Relaxed structures from a DFT study of an O vacancy near the interface of monoclinic HfO2(001) on amorphous SiO2

They can include metastable forms and reference structures, such as a clean host or a free molecule. Learned potentials proposed many of the starting structures, and made any amorphous part.

A periodic cell (Hf100O355Si78, charge +1, net moment 1 μB), relaxed in HSE06:
533
Lattice="11.5873 11.5557 0 -11.3424 11.5557 0 0 0 26.6217" pbc="T T T"
O -0.932 1.849 0.108
O 0.534 4.103 0.104
O 2.899 8.67 0.113
O -3.498 8.823 0.103
O 7.894 8.803 0.075
O -7.975 11.336 0.117
O 3.449 11.344 0.09
O -0.844 13.391 0.108
O 0.649 15.646 0.054
O 3.001 20.209 0.092
O 1.274 6.757 0.242
O 1.298 18.306 0.217
O 6.272 15.707 0.31
O -5.155 15.783 0.335
O -1.829 5.293 0.538
O 0.597 9.316 0.509
O -8.546 13.865 0.532
O 2.908 13.869 0.51
O -1.701 16.876 0.503
O 0.711 20.875 0.518
O -3.87 11.807 0.619
O 7.58 11.79 0.645
O -5.999 7.023 0.744
Hf -5.758 11.401 0.683
Hf 5.684 11.42 0.655
Hf 3.68 18.346 0.938
Hf -1.46 9.014 0.976
Hf -1.339 20.581 0.958
Hf 3.305 6.774 1.122
Hf 0.803 2.228 1.248
Hf 0.906 13.802 1.22
Hf -3.718 4.486 1.252
Hf -3.537 16.036 1.263
Hf -2.205 12.336 1.407
Hf 9.256 12.348 1.407
Hf -6.573 14.755 1.408
Hf 4.839 14.753 1.389
Hf 0.087 5.57 1.612
Hf -9.047 10.098 1.562
Hf 2.402 10.134 1.555
Hf 0.253 17.153 1.582
Hf -4.638 7.992 1.676
Hf 6.826 8.002 1.685
O 3.687 4.919 1.809
O 5.808 9.675 1.833
O -10.136 11.87 1.795
O 1.318 11.885 1.779
O -3.023 14.223 1.82
O 8.436 14.239 1.806
O 3.74 16.472 1.762
O -5.6 9.733 1.893
O -0.812 7.356 2.021
O -0.733 18.922 2.003
O -1.326 10.683 2.402
O 10.118 10.674 2.403
O -5.863 13 2.373
O 5.588 13.006 2.355
O -3.629 17.73 2.439
O -3.713 6.167 2.465
O 1.024 15.343 2.542
O 0.91 3.783 2.57
O -8.177 8.353 2.568
O 3.253 8.371 2.585
O -0.638 1.738 2.745
O -2.84 8.663 2.72
O 8.553 8.659 2.686
O -0.517 13.306 2.739
O 1.743 6.276 2.766
O -7.606 10.955 2.801
O 3.87 10.959 2.782
O -5.022 15.551 2.838
O 6.428 15.574 2.826
O 1.783 17.828 2.83
O -1.129 5.118 3.241
O -7.796 14.402 3.228
O 3.662 14.414 3.222
O -1.044 16.669 3.207
O 1.248 9.752 3.278
O -3.19 12.102 3.284
O 8.272 12.116 3.282
O 1.373 21.29 3.272
O 5.806 7.535 3.388
O -5.574 7.577 3.485
Hf 2.627 4.592 3.725
Hf -1.981 6.974 3.723
Hf 4.821 9.35 3.746
Hf -11.12 11.55 3.666
Hf 0.332 11.567 3.664
Hf -4.185 13.827 3.701
Hf 7.268 13.847 3.688
Hf 2.742 16.181 3.698
Hf -1.847 18.521 3.709
Hf -6.623 9.345 3.755
Hf -7.366 12.601 4.044
Hf 4.093 12.619 4.031
Hf -2.797 10.296 4.108
Hf 8.663 10.303 4.1
Hf 1.895 19.486 4.136
Hf -0.606 3.337 4.18
Hf -5.15 5.688 4.18
Hf 1.752 7.949 4.157
Hf -0.484 14.912 4.158
Hf -5.036 17.22 4.175
O 6.646 10.003 4.435
O -9.404 12.343 4.42
O 2.062 12.346 4.409
O -2.609 3.04 4.506
O 4.322 5.359 4.505
O -4.806 10.023 4.466
O -2.484 14.59 4.513
O 4.445 16.944 4.482
O -0.238 7.549 4.574
O -0.121 19.106 4.562
O 10.542 10.554 5.045
O -5.477 12.872 5.044
O 5.986 12.869 5.027
O 1.311 3.632 5.117
O -3.246 5.931 5.118
O -0.918 10.556 5.051
O 1.428 15.196 5.098
O -3.137 17.489 5.098
O -7.82 8.252 5.16
O 3.638 8.256 5.155
O -0.308 1.466 5.342
O 4.38 10.721 5.344
O -0.187 13.028 5.336
O 2.063 6.076 5.4
O -2.507 8.382 5.373
O -7.08 10.721 5.356
O -4.735 15.341 5.393
O 6.73 15.332 5.385
O 2.193 17.634 5.414
O -2.391 19.942 5.351
O 1.36 8.972 5.925
O -3.182 11.3 5.925
O 8.274 11.294 5.909
O -7.744 13.607 5.904
O 3.721 13.604 5.896
O -0.845 15.953 5.945
O 1.484 20.525 5.918
O -0.966 4.378 5.963
O -5.507 6.593 6.048
O 5.948 6.626 6.012
Hf 1.598 1.734 6.299
Hf -5.18 10.958 6.306
Hf 6.278 10.96 6.292
Hf 1.719 13.296 6.287
Hf -0.489 20.175 6.342
Hf -2.986 4.054 6.353
Hf 3.926 6.356 6.381
Hf -0.619 8.62 6.357
Hf -2.857 15.609 6.352
Hf 4.052 17.911 6.381
Hf -1.437 11.976 6.719
Hf 10.023 11.971 6.717
Hf -6.022 14.309 6.729
Hf 5.441 14.308 6.721
Hf 0.771 5.064 6.803
Hf -3.768 7.345 6.801
Hf -8.357 9.652 6.752
Hf 3.109 9.66 6.755
Hf 0.897 16.622 6.791
Hf -3.646 18.907 6.786
O -9.324 11.442 7.045
O 2.139 11.447 7.04
O -4.746 9.122 7.107
O 6.718 9.128 7.097
O -2.369 13.794 7.136
O 9.089 13.786 7.129
O 4.493 16.089 7.143
O 4.38 4.543 7.153
O -0.148 6.856 7.24
O -0.024 18.414 7.234
O -0.587 10.276 7.647
O -0.465 21.83 7.641
O 1.652 3.351 7.72
O -5.136 12.604 7.662
O 6.327 12.598 7.65
O 1.773 14.909 7.708
O -2.895 5.651 7.77
O -7.463 7.955 7.767
O 3.999 7.957 7.763
O -2.775 17.214 7.756
O 0.103 1.284 7.949
O -6.678 10.514 7.936
O 4.785 10.515 7.927
O 0.227 12.842 7.947
O 2.448 5.913 8.034
O -2.109 8.19 8.033
O -4.318 15.177 7.995
O 7.144 15.174 7.993
O 2.573 17.468 8.038
O -1.991 19.747 8.02
O 2.01 9.302 8.507
O -2.517 11.635 8.518
O 8.942 11.63 8.509
O -7.063 13.987 8.54
O 4.402 13.985 8.533
O 2.131 20.853 8.507
O -0.308 4.705 8.62
O -0.191 16.26 8.609
O -4.798 7.032 8.679
O 6.657 7.028 8.66
Hf -5.797 8.805 8.948
Hf 5.668 8.804 8.941
Hf -10.375 11.109 8.88
Hf 1.088 11.114 8.88
Hf -3.431 13.425 8.909
Hf 8.034 13.423 8.905
Hf 3.325 4.207 8.982
Hf 3.447 15.761 8.976
Hf -1.234 6.51 9.077
Hf -1.111 18.066 9.066
Hf -6.642 12.15 9.293
Hf 4.822 12.151 9.287
Hf 0.16 2.889 9.382
Hf -4.366 5.203 9.443
Hf -2.089 9.83 9.367
Hf 9.377 9.825 9.36
Hf 0.28 14.449 9.376
Hf -4.245 16.761 9.438
Hf 2.489 7.553 9.461
Hf 2.613 19.106 9.459
O -4.074 9.535 9.732
O 7.39 9.528 9.728
O -8.638 11.813 9.667
O 2.828 11.812 9.664
O -1.828 2.434 9.867
O 0.528 7.098 9.926
O -1.705 13.989 9.87
O -6.247 16.445 9.866
O 5.218 16.444 9.862
O 0.65 18.651 9.921
O -0.208 10.135 10.203
O 6.708 12.399 10.25
O -0.087 21.688 10.199
O 2.022 3.181 10.31
O -4.756 12.399 10.256
O 2.142 14.736 10.301
O -2.501 5.373 10.395
O -7.038 7.736 10.39
O 4.428 7.737 10.386
O -2.38 16.927 10.383
O 0.465 0.99 10.548
O -6.327 10.228 10.516
O 5.138 10.229 10.509
O 0.588 12.548 10.547
O -4.005 14.846 10.532
O 7.461 14.844 10.531
O 2.834 5.603 10.635
O 2.958 17.156 10.634
O -1.77 7.913 10.728
O -1.649 19.469 10.719
O 2.112 8.829 11.107
O -2.495 10.951 11.138
O 8.968 10.951 11.129
O -7.026 13.175 11.069
O 4.439 13.178 11.062
O 2.234 20.384 11.106
O -0.092 15.425 11.247
O -0.212 3.864 11.255
O -4.75 6.115 11.512
Hf -9.024 12.765 11.534
Hf 2.442 12.766 11.528
O -4.626 17.677 11.509
Hf -2.248 3.621 11.591
Hf 4.71 5.921 11.631
Hf -4.404 10.458 11.609
Hf 7.061 10.458 11.603
Hf -2.127 15.178 11.587
Hf 4.832 17.475 11.631
Hf 0.114 8.246 11.716
Hf 0.237 19.8 11.71
Hf -0.709 11.532 11.835
Hf 10.754 11.53 11.832
Hf -5.215 13.754 11.799
Hf 6.249 13.754 11.796
Hf -7.611 9.463 11.903
Hf 3.855 9.466 11.899
Hf 1.554 4.591 12.038
Hf 1.674 16.147 12.031
O -8.445 11.136 12.341
O 3.019 11.137 12.337
Hf -3.059 7.028 12.394
O -3.943 8.757 12.375
O 7.525 8.761 12.376
Hf -2.935 18.588 12.393
O -6.334 15.413 12.489
O 5.131 15.413 12.489
O 1.461 6.869 12.576
O 1.584 18.421 12.571
O -0.453 9.833 12.708
O -0.332 21.386 12.703
O -1.709 13.206 12.796
O 9.756 13.204 12.793
O 2.663 14.446 12.843
O 2.543 2.89 12.851
O -4.138 12.227 12.879
O 7.327 12.227 12.874
O -7.46 7.697 12.994
O 4.007 7.702 12.992
O -3.729 14.625 13.04
O 7.735 14.624 13.039
O -2.119 4.941 13.086
O -6.011 10.509 13.087
O 5.454 10.511 13.082
O -10.652 12.203 13.15
O -1.999 16.502 13.079
O -0.986 7.066 13.176
O 0.812 12.205 13.152
O -0.861 18.623 13.168
O 3.285 5.388 13.27
O 3.406 16.938 13.271
Si -7.344 14.665 13.547
Si 4.117 14.666 13.543
Si 2.717 6.88 13.59
O -6.563 13.157 13.602
O 4.9 13.158 13.593
Si -3.095 13.26 13.647
Si 8.369 13.258 13.645
O 0.587 16.327 13.644
Si 2.837 18.43 13.589
O 0.466 4.774 13.652
Si -0.884 5.578 13.94
Si -0.761 17.134 13.931
Si -6.31 11.609 14.239
Si 5.153 11.612 14.233
O 1.602 9.822 14.266
O 1.722 21.372 14.264
O -3.407 6.923 14.365
O -3.271 18.483 14.366
Si -10.642 11.276 14.466
Si 0.824 11.28 14.469
O 2.311 7.409 15.064
O -0.68 11.012 15.062
O 10.782 11.011 15.053
O -7.545 11.055 15.074
O 3.919 11.059 15.071
O -7.437 15.087 15.056
O 4.013 15.069 15.057
O 2.425 18.957 15.062
O -3.147 13.237 15.268
O 8.32 13.237 15.265
O -5.206 11.807 15.387
O 6.256 11.815 15.38
O -1.061 5.378 15.537
Si 1.619 8.8 15.536
O -0.935 16.934 15.528
Si 1.734 20.349 15.534
O -2.492 9.09 15.552
O 8.963 9.099 15.564
O -9.835 11.955 15.715
O 1.632 11.962 15.716
Si -3.248 7.656 15.774
Si -3.116 19.209 15.78
O 0.075 8.641 15.957
Si -1.11 9.761 16.01
O 0.189 20.194 15.952
Si -0.99 21.321 16.009
Si -4.452 12.942 16.237
Si 7.01 12.949 16.231
Si -8.57 11.12 16.303
Si 2.898 11.13 16.302
O 6.771 7.849 16.426
O -4.702 7.881 16.417
O -5.345 14.292 16.442
O 6.123 14.304 16.43
Si -6.735 15.139 16.496
Si 4.729 15.144 16.489
O -9.012 9.592 16.675
O 2.457 9.601 16.678
O 4.782 5.154 16.803
O 4.891 16.721 16.776
O -2.461 6.867 16.979
O -2.312 18.431 16.981
Si -1.226 5.836 17.076
Si -1.085 17.39 17.068
O -1.236 10.302 17.509
O 10.243 10.318 17.504
O -7.821 14.517 17.503
O 3.659 14.529 17.517
O 0.123 6.569 17.58
O 4.562 7.716 17.636
O -7.94 11.873 17.569
O 3.532 11.884 17.566
O 0.276 18.107 17.568
O -6.891 7.712 17.665
O -4.13 12.332 17.696
O 7.325 12.339 17.691
Si -5.384 8.323 17.794
Si 6.068 8.325 17.78
Si 4.182 6.161 17.925
O -5.155 9.908 17.901
O 6.31 9.911 17.857
Si 4.322 17.708 17.932
O 2.6 6.005 18.086
O 2.744 17.553 18.131
O -1.453 4.665 18.215
O -1.319 16.211 18.197
Si -8.276 13.245 18.368
Si 3.202 13.252 18.374
O 1.494 1.707 18.692
Si -4.427 11.092 18.726
Si 7.03 11.085 18.704
O 1.63 13.273 18.7
Si 1.19 6.366 18.764
Si 1.32 17.916 18.776
Si -1.397 10.581 19.074
Si 10.062 10.584 19.07
O -4.804 7.689 19.183
O 6.618 7.72 19.194
O 4.921 5.701 19.283
O 5.101 17.216 19.258
O -2.991 10.696 19.379
O 8.464 10.687 19.36
O -0.589 11.924 19.435
O 10.857 11.929 19.448
O 1.329 7.707 19.634
O 1.439 19.262 19.641
Si -0.752 4.372 19.679
O 0.658 5.169 19.709
O -7.376 13.289 19.689
O 4.102 13.287 19.696
Si -0.634 15.92 19.669
O 0.771 16.723 19.717
Si 0.381 1.464 19.847
Si 0.512 13.02 19.847
O -0.711 9.385 19.93
O -5.495 11.421 19.887
O 5.953 11.389 19.865
O -0.598 20.942 19.925
O -0.448 2.829 19.996
O -0.326 14.379 19.995
Si -5.319 6.431 20.052
Si 6.104 6.461 20.062
O -4.083 5.448 20.322
O -4 17.028 20.305
Si 0.733 8.912 20.497
O -9.645 10.117 20.456
O 1.829 10.114 20.458
Si 0.845 20.471 20.5
Si 4.948 12.342 20.683
Si -6.527 12.36 20.688
O -1.665 4.864 20.924
O -1.574 16.411 20.891
O 1.311 12.547 21.198
O -10.158 12.551 21.196
Si -3.131 5.009 21.547
O -5.994 6.824 21.482
O 5.451 6.852 21.504
O -7.662 11.549 21.549
O -5.542 13.311 21.527
O 5.963 13.269 21.516
Si -3.033 16.591 21.518
Si -9.264 11.236 21.578
Si 2.207 11.233 21.58
O 3.809 11.544 21.552
O -6.175 15.783 22.024
O 5.358 15.752 21.992
O 0.56 8.474 22.054
O 7.882 15.145 22.144
O -3.631 15.193 22.138
O 0.665 20.043 22.057
Si -5.126 14.597 22.379
Si 6.381 14.555 22.369
Si 5.038 5.739 22.6
Si 5.164 17.257 22.563
O -3.021 17.789 22.636
O -3.16 6.183 22.689
O -9.739 10.612 23.02
O 1.729 10.604 23.021
O 3.671 17.376 23.106
O 3.597 5.932 23.248
Si 0.767 9.328 23.405
Si 0.875 20.9 23.407
O -5.28 17.39 23.846
O -5.458 5.842 23.854
O 6.195 14.029 23.901
O -5.277 14.065 23.912
Si -3.908 18.199 23.939
Si -4.061 6.604 23.982
O -0.662 9.799 23.973
O -0.554 21.397 23.956
O -4.33 8.166 24.25
O 7.123 8.202 24.2
O -1.196 12.247 24.334
O 10.285 12.29 24.347
O -0.051 2.981 24.434
O -0.131 14.551 24.424
O 1.85 16.191 24.364
O 1.784 4.857 24.544
O -3.164 10.402 24.496
O 8.294 10.44 24.496
O 1.369 8.403 24.594
O -7.784 13.01 24.62
O 3.658 13 24.585
Si 3.349 16.721 24.557
O 1.456 19.976 24.599
Si 3.327 5.264 24.707
O -0.752 5.453 24.776
Si -1.639 10.758 24.804
Si 9.821 10.797 24.799
O -0.592 17.082 24.753
Si -6.51 14.011 24.927
Si 4.943 13.989 24.895
O 4.286 15.45 24.942
O -7.174 15.467 25
Si 0.395 4.381 25.111
Si 0.463 15.914 25.063
Si -0.309 1.618 25.219
Si -0.25 13.174 25.208
O -3.307 6.028 25.303
Si -4.17 9.405 25.292
Si 7.273 9.431 25.259
O -3.157 17.632 25.257
O -5.498 10.187 25.724
O 5.948 10.223 25.684
O -10.179 12.59 25.707
O 1.256 12.653 25.674
O 3.557 17.771 25.707
Si -1.771 6.193 25.778
Si -1.633 17.792 25.755
O 3.69 6.244 25.9
O -1.271 7.683 26.031
Si -8.548 12.657 26.005
Si 2.89 12.67 25.974
O -1.183 19.299 26
Si 1.41 8.251 26.189
Si 1.502 19.783 26.194
O -1.48 10.754 26.423
O 9.967 10.778 26.421
O -6.089 13.412 26.394
O 5.342 13.378 26.365
